Relaxed structures from a DFT study of an O vacancy near the interface of amorphous HfO2 on amorphous InGaZn4O7

They can include metastable forms and reference structures, such as a clean host or a free molecule. Learned potentials proposed many of the starting structures, and made any amorphous part.

A periodic cell (Ga11Hf40In11O156Zn44), relaxed in r2SCAN:
262
Lattice="11 0 0 0 11 0 0 0 26.5684" pbc="T T T"
O 4.347 8.631 0.12
O 0.007 7.023 0.418
O 3.048 6.401 0.617
O 9.752 9.432 0.775
O 6.74 8.957 0.947
In 1.477 2.439 0.973
Zn 7.39 7.114 1.074
Zn 0.125 10.759 1.139
O 1.932 9.966 1.171
O 6.217 5.57 1.268
Zn 5.905 1.838 1.529
O 1.258 4.423 1.528
Zn 2.908 8.323 1.485
O 5.218 0.008 1.551
In 8.023 10.466 1.584
Zn 4.468 5.947 2
O 10.852 1.51 2.086
Zn 10.197 7.833 2.115
Zn 3.349 0.015 2.158
O 7.814 1.43 2.227
O 2.647 1.788 2.554
O 5.36 3.327 2.578
Zn 5.585 9.077 2.633
O 8.908 4.113 2.652
Zn 6.939 4.391 2.688
O 8.455 7.23 2.714
Ga 9.281 2.348 2.809
O 4.243 7.76 2.856
Zn 1.455 5.166 3.271
O 3.439 5.399 3.601
O 0.115 6.543 3.576
O 7.085 9.959 3.578
Zn 0.973 1.831 3.796
In 3.739 3.211 3.809
O 10.281 9.201 3.833
O 4.023 10.499 3.975
In 9.049 5.719 4.108
Zn 5.806 0.236 4.388
O 9.939 1.875 4.536
O 1.706 3.524 4.452
O 2.195 8.354 4.504
Zn 8.269 8.764 4.543
O 7.103 4.881 4.604
Ga 3.593 6.999 4.64
Ga 0.403 7.979 4.725
Zn 10.166 10.937 4.728
O 5.062 2.034 5.019
O 1.285 0.274 5.105
Ga 2.758 10.007 5.167
Zn 6.404 3.352 5.476
O 8.303 7.199 5.642
O 5.081 7.382 5.655
O 10.08 4.973 5.841
Zn 1.069 4.69 5.944
Zn 9.575 3.083 6.127
Zn 6.542 6.135 6.087
O 8.899 10.33 6.079
O 2.427 6.104 6.217
O 6.022 10.828 6.376
O 0.119 7.936 6.538
Ga 1.195 1.345 6.658
O 7.787 2.401 6.726
Zn 5.388 8.965 6.711
Zn 4.698 1.303 6.774
Ga 7.714 0.482 6.915
O 0.472 2.997 6.934
O 5.361 4.484 6.859
O 3.3 9.453 6.877
In 9.49 6.568 7.313
O 2.869 1.104 7.399
Zn 10.24 9.552 7.368
Zn 3.722 5.275 7.472
Zn 2.008 7.67 7.526
O 0.074 0.313 7.703
O 7.656 5.512 7.927
O 6.37 8.325 8.318
In 6.621 3.623 8.391
O 5.234 2.008 8.517
Ga 2.678 10.447 8.461
O 7.726 0.258 8.735
Zn 0.641 3.881 8.725
O 10.71 5.581 8.747
O 3.479 6.892 8.819
O 9.434 8.381 8.754
O 1.458 9.088 8.834
O 2.606 4.137 8.868
Zn 3.325 2.352 9.202
Ga 0.235 0.922 9.444
Zn 4.643 8.347 9.376
Zn 5.77 0.504 9.581
In 6.732 6.435 9.554
O 4.204 10.236 9.597
O 2.041 0.764 9.832
O 10.675 2.595 9.832
In 7.733 9.327 9.773
O 5.327 4.901 10.034
In 10.955 8.925 10.309
Zn 8.273 1.362 10.398
O 7.366 3.12 10.423
In 3.266 5.505 10.422
O 10.12 10.866 10.404
Ga 10.275 5.913 10.475
O 6.052 7.99 10.817
O 8.415 6.125 10.876
O 4.039 2.11 11.062
O 0.53 7.101 11.134
O 6.916 10.972 11.084
Zn 5.556 3.357 11.327
O 8.927 8.863 11.528
In 3.325 10.989 11.507
Zn 8.395 4.276 11.634
Zn 10.77 2.635 11.777
O 10.389 4.556 11.754
O 1.584 9.805 11.982
O 2.249 4.604 12.093
O 3.69 6.866 12.137
Zn 2.056 7.955 12.209
Zn 9.392 10.629 12.235
O 9.085 1.605 12.285
Zn 2.72 2.691 12.403
Zn 8.247 7.363 12.518
Ga 5.167 7.939 12.463
O 4.667 9.707 12.617
Zn 6.349 10.759 12.899
O 1.003 1.85 13.03
Zn 0.572 5.469 13.054
O 5.127 4.001 13.162
O 6.477 7.054 13.442
O 3.671 0.94 13.467
Zn 3.507 5.187 13.541
O 8.163 4.124 13.596
Zn 1.04 10.875 13.673
O 6.522 1.596 13.752
Ga 8.237 2.28 13.808
O 1.337 7.161 13.84
O 9.509 6.667 13.861
O 10.166 10.024 13.926
Zn 6.44 5.087 13.998
Zn 10.671 8.157 14.259
O 7.028 9.639 14.35
O 2.958 3.237 14.466
Hf 4.8 2.227 14.631
Zn 4.051 10.258 14.599
O 10.942 4.296 14.678
O 4.417 8.243 14.874
Hf 1.126 2.712 15.004
O 2.147 9.778 14.974
O 9.222 1.546 15.174
Hf 9.251 5.266 15.3
Hf 8.642 10.385 15.341
O 3.119 5.791 15.378
Hf 2.512 7.735 15.485
Hf 6.412 7.846 15.536
O 7.225 5.909 15.628
O 0.839 0.893 15.659
O 4.729 0.696 16.006
O 5.188 3.748 16.01
O 8.435 8.338 15.992
O 0.52 8.126 16.16
O 8.195 3.811 16.296
O 7.485 0.498 16.6
O 10.017 10.108 16.774
Hf 1.144 10.275 16.826
O 1.886 3.248 16.858
Hf 3.448 4.559 16.945
O 9.793 6.036 17.108
O 5.359 6.528 17.074
O 5.832 9.079 17.054
Hf 8.725 2.104 17.204
O 2.729 8.68 17.343
Hf 6.612 4.735 17.416
Hf 9.915 8.036 17.378
Hf 5.762 0.036 17.627
O 10.333 3.528 18.017
O 1.903 0.585 18.096
O 2.916 6.056 18.197
Hf 4.385 7.851 18.266
O 10.097 1.112 18.38
O 7.261 2.822 18.393
Hf 0.938 2.225 18.538
O 4.879 4.238 18.47
O 8.485 8.586 18.739
O 7.745 5.747 18.842
O 0.087 9.443 18.774
O 4.59 9.851 18.933
O 7.371 0.215 19.059
O 4.985 1.463 19.167
Hf 9.64 5.033 19.178
O 2.324 3.643 19.337
O 0.391 6.804 19.335
Hf 9.2 10.511 19.359
O 5.742 7.433 19.809
Hf 1.923 5.565 19.987
Hf 4.232 3.204 20.06
Hf 1.257 8.633 20.126
O 3.029 7.573 20.256
Hf 7.764 7.617 20.317
Hf 7.248 1.936 20.382
O 8.756 3.503 20.372
Hf 4.284 10.955 20.494
O 0.736 1.784 20.557
O 2.257 10.344 20.648
O 0.056 4.526 20.687
O 9.056 0.903 20.878
O 9.167 6.372 20.976
O 5.942 3.417 21.085
O 8.908 9.32 21.062
O 3.626 5.042 21.153
O 3.438 1.667 21.338
O 6.088 0.483 21.392
Hf 10.125 2.56 21.493
Hf 4.768 7.408 21.6
O 0.32 8.7 21.873
O 4.59 9.445 21.865
Hf 1.795 0.733 22.09
O 1.39 6.16 22.127
O 6.782 8.219 22.118
Hf 10.329 5.671 22.467
O 5.932 5.975 22.503
O 7.761 2.471 22.621
Hf 9.747 9.95 22.837
O 10.877 0.965 22.895
Hf 6.224 10.177 22.91
O 1.722 3.354 23.006
Hf 6.559 4.091 22.96
O 10.256 3.775 23.13
Hf 2.963 4.793 23.094
O 3.55 7.23 23.257
O 2.155 9.92 23.259
Hf 1.56 7.93 23.415
O 8.09 10.892 23.429
O 8.318 5.477 23.466
O 4.608 3.603 23.654
O 8.825 8.394 23.778
O 2.279 1.186 24.05
Hf 7.149 7.14 24.033
O 5.619 0.649 24.249
O 10.921 6.804 24.174
O 5.911 8.855 24.542
Hf 7.735 1.51 24.649
Hf 0.543 2.466 24.557
O 10.931 9.593 24.57
O 2.464 5.684 24.826
O 7.197 3.556 24.941
Zn 9.119 4.163 24.896
O 9.546 2.036 25.036
Hf 4.02 2.051 24.975
O 5.633 6.11 25.136
O 2.148 8.349 25.3
Hf 1.942 10.436 25.264
Hf 3.934 7.167 25.431
O 10.939 4.164 25.644
Hf 9.926 8.087 25.575
O 2.362 3.063 25.753
O 8.218 7.057 25.842
O 3.717 0.184 25.895
O 0.761 0.914 26.114
O 7.34 0.295 26.236
Hf 5.544 10.193 26.188
Zn 5.962 4.457 26.252
O 5.181 2.662 26.424
Hf 1.206 5.529 26.455

A periodic cell (Ga11Hf40In11O156Zn44), relaxed in r2SCAN:
262
Lattice="11 0 0 0 11 0 0 0 26.5684" pbc="T T T"
O 4.434 8.611 0.058
O 3.023 6.484 0.569
O 0.077 7.164 0.651
In 1.537 2.56 0.9
O 6.791 8.965 0.935
O 9.738 9.515 0.948
Zn 7.39 7.107 1.112
O 1.96 10.001 1.089
Zn 0.087 10.877 1.138
O 6.176 5.584 1.208
Zn 5.903 1.872 1.47
O 1.315 4.517 1.453
Zn 2.97 8.357 1.45
O 5.315 0 1.559
In 7.98 10.529 1.638
Zn 4.434 5.954 1.971
Zn 3.426 0.082 2.105
O 10.871 1.622 2.058
O 7.798 1.496 2.244
Zn 10.174 7.917 2.274
O 2.658 1.825 2.487
O 5.314 3.36 2.503
Zn 5.619 9.072 2.624
O 8.879 4.159 2.65
Zn 6.903 4.41 2.666
Ga 9.283 2.401 2.802
O 8.417 7.247 2.765
O 4.256 7.779 2.835
Zn 1.434 5.191 3.23
O 3.423 5.427 3.58
O 7.081 9.971 3.61
O 0.092 6.521 3.665
Zn 0.979 1.847 3.753
In 3.73 3.236 3.787
O 10.283 9.189 3.931
O 3.998 10.531 3.943
In 9.012 5.727 4.139
Zn 5.781 0.252 4.382
O 1.689 3.545 4.412
O 9.925 1.888 4.525
O 2.19 8.364 4.494
O 7.048 4.9 4.587
Ga 3.581 7.01 4.637
Zn 8.245 8.792 4.621
Ga 0.418 7.956 4.794
Zn 10.158 10.959 4.752
O 5.046 2.059 5
O 1.278 0.303 5.084
Ga 2.747 10.026 5.148
Zn 6.393 3.367 5.486
O 5.065 7.402 5.648
O 8.27 7.202 5.682
Zn 1.038 4.701 5.915
O 10.04 4.968 5.864
Zn 9.56 3.076 6.132
Zn 6.508 6.143 6.099
O 8.879 10.342 6.095
O 2.406 6.111 6.209
O 5.993 10.846 6.371
Ga 1.184 1.357 6.649
O 0.111 7.929 6.596
O 7.766 2.408 6.729
Zn 5.356 8.981 6.72
Zn 4.678 1.332 6.765
Ga 7.683 0.491 6.923
O 0.467 3.009 6.923
O 5.338 4.493 6.867
O 3.278 9.473 6.865
In 9.461 6.565 7.338
O 2.853 1.118 7.395
Zn 10.22 9.56 7.386
Zn 3.688 5.271 7.474
Zn 1.991 7.668 7.557
O 0.058 0.327 7.697
O 7.627 5.51 7.945
O 6.342 8.334 8.321
In 6.595 3.627 8.404
O 5.208 2.014 8.521
Ga 2.662 10.461 8.457
O 7.695 0.261 8.741
Zn 0.63 3.884 8.721
O 10.689 5.575 8.75
O 3.46 6.895 8.827
O 9.405 8.393 8.766
O 1.443 9.107 8.843
O 2.593 4.146 8.877
Zn 3.301 2.357 9.211
Ga 0.218 0.932 9.443
Zn 4.619 8.356 9.384
Zn 5.748 0.513 9.591
In 6.703 6.443 9.562
O 4.183 10.245 9.598
O 2.024 0.775 9.829
O 10.67 2.607 9.841
In 7.703 9.335 9.786
O 5.311 4.9 10.053
In 10.931 8.945 10.312
Zn 8.255 1.345 10.418
O 7.339 3.104 10.426
In 3.256 5.508 10.438
O 10.098 10.89 10.416
Ga 10.259 5.915 10.475
O 6.026 7.999 10.824
O 8.397 6.13 10.871
O 4.005 2.113 11.077
O 0.513 7.111 11.104
O 6.888 10.972 11.097
Zn 5.529 3.346 11.341
O 8.921 8.885 11.534
In 3.309 10.994 11.516
Zn 8.38 4.267 11.609
Zn 10.736 2.627 11.792
O 10.371 4.556 11.751
O 1.56 9.812 11.972
O 2.229 4.61 12.097
O 3.662 6.878 12.149
Zn 2.023 7.957 12.173
O 9.058 1.589 12.301
Zn 9.394 10.627 12.279
Zn 2.667 2.684 12.41
Zn 8.229 7.382 12.494
Ga 5.131 7.959 12.476
O 4.669 9.736 12.624
Zn 6.356 10.764 12.933
Zn 0.568 5.45 13.046
O 0.952 1.832 13.064
O 5.09 4.005 13.174
O 6.467 7.069 13.417
O 3.637 0.941 13.489
O 8.14 4.107 13.558
Zn 3.455 5.156 13.6
Zn 1.013 10.881 13.682
O 6.483 1.604 13.771
Ga 8.208 2.263 13.826
O 1.294 7.165 13.801
Zn 6.432 5.108 13.912
O 9.454 6.691 13.861
O 10.161 10.008 13.986
Zn 10.64 8.134 14.313
O 7.097 9.604 14.346
O 2.899 3.232 14.423
Hf 4.748 2.243 14.645
Zn 4.021 10.278 14.618
O 10.923 4.299 14.663
O 4.418 8.258 14.839
Hf 1.091 2.709 15.042
O 2.093 9.819 14.961
O 9.241 1.532 15.166
Hf 9.219 5.261 15.259
O 3.037 5.815 15.436
Hf 2.484 7.776 15.401
Hf 8.674 10.3 15.437
Hf 6.457 7.845 15.5
O 7.19 5.887 15.572
O 0.808 0.922 15.777
O 4.727 0.718 16.023
O 5.065 3.78 16.03
O 8.149 3.776 16.212
O 0.503 8.078 16.18
O 8.408 8.321 16.155
O 7.501 0.492 16.576
O 1.89 3.316 16.873
Hf 1.179 10.271 16.927
O 5.323 6.535 17.002
O 5.842 9.108 17.015
O 10.001 10.043 16.955
Hf 8.753 2.108 17.147
Hf 3.388 4.681 17.075
O 9.692 6.006 17.064
O 2.781 8.746 17.213
Hf 6.552 4.682 17.304
Hf 5.793 0.082 17.645
Hf 10.035 7.954 17.556
O 10.306 3.508 17.946
O 1.933 0.64 18.147
Hf 4.418 7.963 18.096
O 10.147 1.115 18.341
O 7.212 2.785 18.278
O 2.924 6.206 18.374
Hf 0.94 2.276 18.538
O 4.864 4.275 18.49
O 7.623 5.736 18.744
O 0.327 9.31 18.759
O 4.602 9.896 18.921
O 7.398 0.149 19.044
Hf 9.582 5.032 19.097
O 8.653 8.539 19.108
O 5.05 1.494 19.212
O 0.125 6.601 19.155
O 2.29 3.747 19.356
Hf 9.329 10.586 19.358
O 5.495 7.405 19.773
Hf 1.753 5.646 20.047
Hf 4.215 3.264 20.089
Hf 7.519 7.337 20.22
Hf 7.18 1.952 20.266
O 8.682 3.506 20.283
Hf 4.311 10.957 20.527
O 0.618 1.866 20.568
Hf 0.978 8.917 20.607
O 2.306 10.454 20.647
O 10.944 4.555 20.698
O 2.54 7.539 20.739
O 8.911 1.01 20.798
O 8.95 6.18 20.896
O 5.945 3.481 21.074
O 10.27 9.967 21.063
O 3.621 5.068 21.24
O 3.442 1.71 21.279
O 6.084 0.521 21.425
Hf 9.966 2.611 21.532
Hf 4.499 7.256 21.544
O 4.695 9.315 21.819
O 7.331 8.482 21.931
Hf 1.724 0.865 22.037
O 10.913 7.711 22.082
O 6.129 6.189 22.277
O 1.391 5.753 22.363
Hf 10.235 5.755 22.369
O 7.821 2.582 22.619
O 1.27 9.621 22.716
Hf 6.419 10.114 22.792
Hf 6.6 4.192 22.916
O 10.86 1.049 23.009
O 1.805 2.967 22.978
Hf 10.065 9.957 23.102
O 10.328 3.802 23.176
Hf 2.897 4.565 23.156
O 3.602 7.12 23.31
Hf 1.538 7.62 23.416
O 8.257 10.913 23.396
O 8.393 5.542 23.457
O 4.701 3.581 23.604
O 2.506 0.678 23.945
Hf 7.301 7.222 24.037
O 8.986 8.433 23.963
O 5.709 0.576 24.235
O 6.041 8.854 24.453
Hf 7.743 1.51 24.614
Hf 0.481 2.434 24.581
O 0.091 6.77 24.624
O 2.527 5.613 24.849
Hf 4.106 1.926 24.874
O 7.258 3.607 24.892
Zn 9.174 4.181 24.892
O 5.733 6.089 24.988
O 10.98 9.729 24.963
O 9.525 2.05 25.121
O 2.356 8.452 25.087
Hf 4.022 7.118 25.396
O 2.427 2.912 25.55
Hf 2.002 10.404 25.486
O 10.998 4.128 25.706
Hf 9.945 8.143 25.799
O 8.252 7.03 25.9
O 3.813 0.207 26.02
O 0.815 0.984 26.149
Hf 5.631 10.185 26.144
O 7.399 0.302 26.229
Zn 6.016 4.448 26.19
O 5.249 2.626 26.314
Hf 1.143 5.682 26.394

A periodic cell (Ga11Hf40In11O156Zn44, charge +2), relaxed in r2SCAN:
262
Lattice="11 0 0 0 11 0 0 0 26.5684" pbc="T T T"
O 4.451 8.613 0.085
O 3.025 6.498 0.589
O 0.086 7.179 0.69
In 1.527 2.578 0.884
O 6.811 8.966 0.929
O 9.738 9.531 0.98
Zn 7.401 7.107 1.117
O 1.959 10.016 1.097
Zn 0.089 10.887 1.108
O 6.182 5.583 1.241
Zn 2.956 8.368 1.428
Zn 5.915 1.869 1.452
O 1.321 4.523 1.474
In 7.972 10.544 1.629
O 5.32 10.997 1.578
Zn 4.434 5.984 1.966
Zn 3.421 0.096 2.073
O 10.872 1.622 2.073
O 7.802 1.494 2.282
Zn 10.176 7.93 2.283
O 2.653 1.842 2.479
O 5.349 3.332 2.545
Zn 5.612 9.085 2.571
O 8.888 4.157 2.687
Zn 6.913 4.414 2.679
Ga 9.292 2.397 2.813
O 8.42 7.26 2.799
O 4.246 7.802 2.853
Zn 1.448 5.198 3.238
O 3.436 5.438 3.598
O 7.069 9.967 3.613
Zn 0.991 1.852 3.744
O 0.098 6.507 3.705
In 3.728 3.238 3.762
O 3.964 10.568 3.945
O 10.283 9.187 3.96
In 9.016 5.728 4.155
Zn 5.758 0.239 4.366
O 1.711 3.54 4.437
O 9.933 1.887 4.543
O 2.185 8.368 4.533
O 7.053 4.899 4.612
Ga 3.598 7.043 4.615
Zn 8.229 8.763 4.58
Ga 0.413 7.951 4.817
Zn 10.146 10.959 4.76
O 5.024 2.062 5.012
O 1.27 0.315 5.092
Ga 2.737 10.042 5.151
Zn 6.365 3.369 5.476
O 8.26 7.206 5.699
O 5.045 7.401 5.688
Zn 1.024 4.702 5.926
O 10.024 4.965 5.885
Zn 9.544 3.075 6.136
Zn 6.501 6.148 6.104
O 8.866 10.365 6.105
O 2.373 6.108 6.243
O 5.984 10.851 6.364
O 0.087 7.933 6.612
Ga 1.169 1.363 6.653
O 7.745 2.417 6.731
Zn 5.346 8.992 6.743
Zn 4.661 1.319 6.762
Ga 7.664 0.499 6.933
O 0.453 3.01 6.931
O 5.32 4.498 6.867
O 3.281 9.508 6.866
O 2.839 1.141 7.4
In 9.443 6.572 7.351
Zn 10.191 9.567 7.393
Zn 3.682 5.293 7.478
Zn 1.971 7.66 7.574
O 0.058 0.322 7.698
O 7.595 5.522 7.964
O 6.327 8.347 8.343
In 6.555 3.651 8.414
O 5.205 2.018 8.505
Ga 2.648 10.47 8.458
O 7.678 0.268 8.744
Zn 0.621 3.888 8.732
O 10.666 5.571 8.745
O 3.466 6.903 8.838
O 9.381 8.393 8.767
O 1.436 9.108 8.834
O 2.584 4.157 8.881
Zn 3.29 2.364 9.207
Ga 0.206 0.93 9.445
Zn 4.608 8.367 9.433
Zn 5.723 0.541 9.617
In 6.697 6.463 9.59
O 4.17 10.256 9.591
O 2.011 0.778 9.826
O 10.658 2.604 9.829
In 7.69 9.349 9.803
O 5.313 4.898 10.028
In 10.929 8.952 10.319
Zn 8.243 1.343 10.426
O 7.332 3.109 10.401
In 3.257 5.514 10.446
O 10.078 10.884 10.398
Ga 10.252 5.922 10.475
O 6.017 7.999 10.849
O 8.393 6.128 10.866
O 4.021 2.105 11.047
O 0.517 7.113 11.072
O 6.87 10.976 11.092
Zn 5.532 3.347 11.348
O 8.916 8.883 11.522
In 3.286 10.988 11.519
Zn 8.38 4.265 11.606
O 10.375 4.553 11.729
Zn 10.732 2.626 11.788
O 1.536 9.803 11.941
O 2.242 4.598 12.077
O 3.654 6.893 12.102
Zn 2.012 7.958 12.18
O 9.05 1.585 12.286
Zn 9.404 10.624 12.283
Zn 2.682 2.669 12.402
Zn 8.233 7.389 12.51
Ga 5.113 7.956 12.539
O 4.664 9.744 12.595
Zn 6.347 10.764 12.939
O 0.96 1.823 13.024
Zn 0.554 5.432 13.052
O 5.084 4.009 13.153
O 6.482 7.044 13.406
O 3.636 0.942 13.459
O 8.133 4.094 13.535
Zn 3.437 5.125 13.615
Zn 1.004 10.879 13.703
O 6.48 1.608 13.753
Ga 8.211 2.256 13.832
O 9.473 6.669 13.843
O 1.304 7.132 13.789
Zn 6.43 5.09 13.922
O 10.162 9.983 13.966
Zn 10.651 8.112 14.328
O 7.112 9.588 14.317
O 2.895 3.217 14.403
Hf 4.748 2.234 14.647
O 10.915 4.272 14.637
Zn 4.021 10.268 14.603
O 4.436 8.218 14.748
O 2.112 9.771 14.916
Hf 1.09 2.688 15.029
O 9.26 1.519 15.153
Hf 9.225 5.25 15.262
O 3.041 5.785 15.438
Hf 2.5 7.748 15.391
Hf 8.682 10.285 15.43
Hf 6.467 7.829 15.498
O 7.201 5.873 15.566
O 0.843 0.866 15.698
O 4.722 0.697 15.998
O 5.06 3.769 16.019
O 8.414 8.309 16.145
O 8.149 3.756 16.187
O 0.525 8.05 16.173
O 7.5 0.483 16.552
O 1.877 3.288 16.851
O 10.03 10.023 16.924
Hf 1.2 10.25 16.909
O 5.335 6.543 16.987
O 5.828 9.106 16.984
Hf 8.75 2.095 17.142
Hf 3.375 4.657 17.093
O 9.705 5.996 17.056
O 2.81 8.744 17.181
Hf 6.557 4.674 17.301
Hf 5.795 0.073 17.633
Hf 10.053 7.945 17.556
O 10.303 3.497 17.942
O 1.924 0.641 18.116
Hf 4.427 7.951 18.1
O 10.153 1.1 18.319
O 7.219 2.792 18.271
O 2.931 6.212 18.363
Hf 0.935 2.272 18.541
O 4.871 4.271 18.482
O 7.631 5.735 18.733
O 0.344 9.303 18.753
O 4.619 9.887 18.918
O 7.41 0.157 19.021
Hf 9.585 5.024 19.094
O 8.664 8.543 19.098
O 5.058 1.49 19.204
O 0.128 6.601 19.154
O 2.305 3.759 19.315
Hf 9.338 10.586 19.358
O 5.504 7.393 19.777
Hf 1.762 5.65 20.041
Hf 4.22 3.263 20.091
Hf 7.53 7.343 20.211
Hf 7.184 1.95 20.256
O 8.687 3.505 20.285
Hf 4.32 10.956 20.522
O 0.621 1.866 20.565
Hf 0.987 8.921 20.607
O 2.311 10.456 20.641
O 10.954 4.554 20.697
O 2.546 7.538 20.736
O 8.915 1.008 20.791
O 8.956 6.18 20.887
O 5.951 3.476 21.074
O 10.283 9.971 21.062
O 3.614 5.06 21.238
O 3.447 1.71 21.269
O 6.094 0.516 21.419
Hf 9.966 2.607 21.536
Hf 4.507 7.262 21.551
O 4.701 9.315 21.82
O 7.34 8.477 21.933
Hf 1.73 0.868 22.034
O 10.901 7.731 22.119
O 6.123 6.187 22.306
O 1.387 5.767 22.376
Hf 10.24 5.754 22.357
O 7.834 2.579 22.626
O 1.285 9.631 22.729
Hf 6.428 10.112 22.789
Hf 6.604 4.189 22.913
O 10.869 1.05 23.012
O 1.812 2.977 22.974
Hf 10.073 9.942 23.102
O 10.335 3.806 23.182
Hf 2.901 4.577 23.161
O 3.603 7.115 23.315
Hf 1.541 7.628 23.432
O 8.267 10.908 23.399
O 8.404 5.546 23.459
O 4.705 3.588 23.611
O 2.527 0.691 23.944
Hf 7.307 7.217 24.048
O 8.982 8.438 23.992
O 5.715 0.577 24.244
O 6.036 8.854 24.459
Hf 7.759 1.515 24.603
Hf 0.482 2.45 24.57
O 0.11 6.789 24.671
Hf 4.114 1.938 24.878
O 7.258 3.609 24.894
Zn 9.176 4.19 24.896
O 2.536 5.622 24.869
O 5.742 6.102 25.022
O 10.985 9.733 24.978
O 9.532 2.058 25.13
O 2.38 8.471 25.094
Hf 4.029 7.129 25.4
O 2.429 2.92 25.547
Hf 2.005 10.421 25.463
O 0.003 4.136 25.725
Hf 9.95 8.146 25.814
O 8.268 7.013 25.919
O 3.818 0.214 26.034
Hf 5.634 10.189 26.124
O 7.384 0.33 26.248
O 0.821 0.996 26.155
Zn 6.018 4.459 26.19
O 5.235 2.65 26.338
Hf 1.143 5.695 26.402
